Relaxed structures: La2IrGe3

In La2IrGe3, one Ir atom in 4 was replaced by Cu, Ru or Pd. All runs used one cell of 24 atoms, in which the atoms and the lattice relaxed.

La2IrGe3 (P6/mmm), relaxed in r2SCAN:
{"group": "P6/mmm", "cell": {"a": 8.548, "c": 4.354}, "sites": [["Ge", "6m", 0.1688, 0.3376, 0.5], ["Ir", "2d", "1/3", "2/3", 0.5], ["La", "1a", 0, 0, 0], ["La", "3f", 0, 0.5, 0]]}

La2IrGe3 (P6/mmm), relaxed in PBEsol:
{"group": "P6/mmm", "cell": {"a": 8.508, "c": 4.246}, "sites": [["Ge", "6m", 0.1683, 0.3366, 0.5], ["Ir", "2d", "1/3", "2/3", 0.5], ["La", "1a", 0, 0, 0], ["La", "3f", 0, 0.5, 0]]}

La2IrGe3 (P6/mmm), relaxed in r2SCAN+D3(BJ)+SOC:
{"group": "P6/mmm", "cell": {"a": 8.512, "c": 4.319}, "sites": [["Ge", "6m", 0.1685, 0.3371, 0.5], ["Ir", "2d", "1/3", "2/3", 0.5], ["La", "1a", 0, 0, 0], ["La", "3f", 0, 0.5, 0]]}

La2IrGe3 (P6/mmm), relaxed in HSE06:
{"group": "P6/mmm", "cell": {"a": 8.534, "c": 4.333}, "sites": [["Ge", "6m", 0.1689, 0.3378, 0.5], ["Ir", "2d", "1/3", "2/3", 0.5], ["La", "1a", 0, 0, 0], ["La", "3f", 0, 0.5, 0]]}

Cu substituting for Ir in La2IrGe3 (P6/mmm), 1 in 4, relaxed in r2SCAN:
{"group": "P-6m2", "cell": {"a": 8.526, "c": 8.731}, "sites": [["Cu", "1b", 0, 0, 0.5], ["Ge", "3j", 0.002, 0.501, 0], ["Ge", "3j", 0.3278, 0.1639, 0], ["Ge", "3k", 0.0049, 0.5024, 0.5], ["Ge", "3k", 0.326, 0.163, 0.5], ["Ir", "1a", 0, 0, 0], ["Ir", "1c", "1/3", "2/3", 0], ["Ir", "1d", "1/3", "2/3", 0.5], ["La", "2i", "2/3", "1/3", 0.251], ["La", "6n", 0.1703, 0.3406, 0.2458]]}

Cu substituting for Ir in La2IrGe3 (P6/mmm), 1 in 4, relaxed in PBEsol:
{"group": "P-6m2", "cell": {"a": 8.484, "c": 8.52}, "sites": [["Cu", "1b", 0, 0, 0.5], ["Ge", "3j", 0.0011, 0.5005, 0], ["Ge", "3j", 0.3286, 0.1643, 0], ["Ge", "3k", 0.0031, 0.5016, 0.5], ["Ge", "3k", 0.3249, 0.1625, 0.5], ["Ir", "1a", 0, 0, 0], ["Ir", "1c", "1/3", "2/3", 0], ["Ir", "1d", "1/3", "2/3", 0.5], ["La", "2i", "2/3", "1/3", 0.2516], ["La", "6n", 0.1704, 0.3408, 0.2463]]}

Cu substituting for Ir in La2IrGe3 (P6/mmm), 1 in 4, relaxed in r2SCAN+D3(BJ)+SOC:
{"group": "P-6m2", "cell": {"a": 8.489, "c": 8.661}, "sites": [["Cu", "1b", 0, 0, 0.5], ["Ge", "3j", 0.0017, 0.5008, 0], ["Ge", "3j", 0.3284, 0.1642, 0], ["Ge", "3k", 0.0041, 0.502, 0.5], ["Ge", "3k", 0.3259, 0.163, 0.5], ["Ir", "1a", 0, 0, 0], ["Ir", "1c", "1/3", "2/3", 0], ["Ir", "1d", "1/3", "2/3", 0.5], ["La", "2i", "2/3", "1/3", 0.2512], ["La", "6n", 0.1701, 0.3402, 0.246]]}

Cu substituting for Ir in La2IrGe3 (P6/mmm), 1 in 4, relaxed in HSE06:
{"group": "P-6m2", "cell": {"a": 8.519, "c": 8.69}, "sites": [["Cu", "1a", 0, 0, 0], ["Ge", "3j", 0.0053, 0.5027, 0], ["Ge", "3j", 0.3283, 0.1642, 0], ["Ge", "3k", 0.0022, 0.5011, 0.5], ["Ge", "3k", 0.3272, 0.1636, 0.5], ["Ir", "1b", 0, 0, 0.5], ["Ir", "1c", "1/3", "2/3", 0], ["Ir", "1d", "1/3", "2/3", 0.5], ["La", "2i", "2/3", "1/3", 0.2493], ["La", "6n", 0.1705, 0.341, 0.2546]]}

Ru substituting for Ir in La2IrGe3 (P6/mmm), 1 in 4, relaxed in r2SCAN:
{"group": "P-6m2", "cell": {"a": 8.555, "c": 8.689}, "sites": [["Ge", "3j", 0.0045, 0.5022, 0], ["Ge", "3j", 0.3289, 0.1645, 0], ["Ge", "3k", 0.0028, 0.5014, 0.5], ["Ge", "3k", 0.3269, 0.1634, 0.5], ["Ir", "1a", 0, 0, 0], ["Ir", "1c", "1/3", "2/3", 0], ["Ir", "1d", "1/3", "2/3", 0.5], ["La", "2i", "2/3", "1/3", 0.2502], ["La", "6n", 0.1664, 0.3328, 0.2518], ["Ru", "1b", 0, 0, 0.5]]}

Ru substituting for Ir in La2IrGe3 (P6/mmm), 1 in 4, relaxed in PBEsol:
{"group": "P-6m2", "cell": {"a": 8.515, "c": 8.466}, "sites": [["Ge", "3j", 0.0034, 0.5017, 0], ["Ge", "3j", 0.3301, 0.1651, 0], ["Ge", "3k", 0.0016, 0.5008, 0.5], ["Ge", "3k", 0.3281, 0.1641, 0.5], ["Ir", "1a", 0, 0, 0], ["Ir", "1c", "1/3", "2/3", 0], ["Ir", "1d", "1/3", "2/3", 0.5], ["La", "2i", "2/3", "1/3", 0.2501], ["La", "6n", 0.1663, 0.3325, 0.2518], ["Ru", "1b", 0, 0, 0.5]]}

Ru substituting for Ir in La2IrGe3 (P6/mmm), 1 in 4, relaxed in r2SCAN+D3(BJ)+SOC:
{"group": "P-6m2", "cell": {"a": 8.52, "c": 8.619}, "sites": [["Ge", "3j", 0.0039, 0.502, 0], ["Ge", "3j", 0.3295, 0.1648, 0], ["Ge", "3k", 0.0022, 0.5011, 0.5], ["Ge", "3k", 0.3276, 0.1638, 0.5], ["Ir", "1a", 0, 0, 0], ["Ir", "1c", "1/3", "2/3", 0], ["Ir", "1d", "1/3", "2/3", 0.5], ["La", "2i", "2/3", "1/3", 0.2502], ["La", "6n", 0.1664, 0.3327, 0.2518], ["Ru", "1b", 0, 0, 0.5]]}

Ru substituting for Ir in La2IrGe3 (P6/mmm), 1 in 4, relaxed in HSE06:
{"group": "P-6m2", "cell": {"a": 8.541, "c": 8.643}, "sites": [["Ge", "3j", 0.0028, 0.5014, 0], ["Ge", "3j", 0.3265, 0.1633, 0], ["Ge", "3k", 0.0047, 0.5024, 0.5], ["Ge", "3k", 0.3289, 0.1645, 0.5], ["Ir", "1b", 0, 0, 0.5], ["Ir", "1c", "1/3", "2/3", 0], ["Ir", "1d", "1/3", "2/3", 0.5], ["La", "2i", "2/3", "1/3", 0.2497], ["La", "6n", 0.1661, 0.3323, 0.2479], ["Ru", "1a", 0, 0, 0]]}

Pd substituting for Ir in La2IrGe3 (P6/mmm), 1 in 4, relaxed in r2SCAN:
{"group": "P-6m2", "cell": {"a": 8.56, "c": 8.706}, "sites": [["Ge", "3j", 0.0032, 0.5016, 0], ["Ge", "3j", 0.3277, 0.1638, 0], ["Ge", "3k", 0.0044, 0.5022, 0.5], ["Ge", "3k", 0.3329, 0.1665, 0.5], ["Ir", "1a", 0, 0, 0], ["Ir", "1c", "1/3", "2/3", 0], ["Ir", "1d", "1/3", "2/3", 0.5], ["La", "2i", "2/3", "1/3", 0.2504], ["La", "6n", 0.1692, 0.3384, 0.2474], ["Pd", "1b", 0, 0, 0.5]]}

Pd substituting for Ir in La2IrGe3 (P6/mmm), 1 in 4, relaxed in PBEsol:
{"group": "P-6m2", "cell": {"a": 8.517, "c": 8.495}, "sites": [["Ge", "3j", 0.0032, 0.5016, 0], ["Ge", "3j", 0.3325, 0.1662, 0], ["Ge", "3k", 0.0019, 0.501, 0.5], ["Ge", "3k", 0.3287, 0.1643, 0.5], ["Ir", "1b", 0, 0, 0.5], ["Ir", "1c", "1/3", "2/3", 0], ["Ir", "1d", "1/3", "2/3", 0.5], ["La", "2i", "2/3", "1/3", 0.2496], ["La", "6n", 0.1693, 0.3386, 0.2526], ["Pd", "1a", 0, 0, 0]]}

Pd substituting for Ir in La2IrGe3 (P6/mmm), 1 in 4, relaxed in r2SCAN+D3(BJ)+SOC:
{"group": "P-6m2", "cell": {"a": 8.524, "c": 8.635}, "sites": [["Ge", "3j", 0.0027, 0.5014, 0], ["Ge", "3j", 0.3283, 0.1642, 0], ["Ge", "3k", 0.0038, 0.5019, 0.5], ["Ge", "3k", 0.3332, 0.1666, 0.5], ["Ir", "1a", 0, 0, 0], ["Ir", "1c", "1/3", "2/3", 0], ["Ir", "1d", "1/3", "2/3", 0.5], ["La", "2i", "2/3", "1/3", 0.2504], ["La", "6n", 0.169, 0.3381, 0.2475], ["Pd", "1b", 0, 0, 0.5]]}

Pd substituting for Ir in La2IrGe3 (P6/mmm), 1 in 4, relaxed in HSE06:
{"group": "P-6m2", "cell": {"a": 8.548, "c": 8.663}, "sites": [["Ge", "3j", 0.0032, 0.5016, 0], ["Ge", "3j", 0.3273, 0.1637, 0], ["Ge", "3k", 0.0046, 0.5023, 0.5], ["Ge", "3k", 0.3332, 0.1666, 0.5], ["Ir", "1a", 0, 0, 0], ["Ir", "1c", "1/3", "2/3", 0], ["Ir", "1d", "1/3", "2/3", 0.5], ["La", "2i", "2/3", "1/3", 0.2504], ["La", "6n", 0.1693, 0.3386, 0.2472], ["Pd", "1b", 0, 0, 0.5]]}
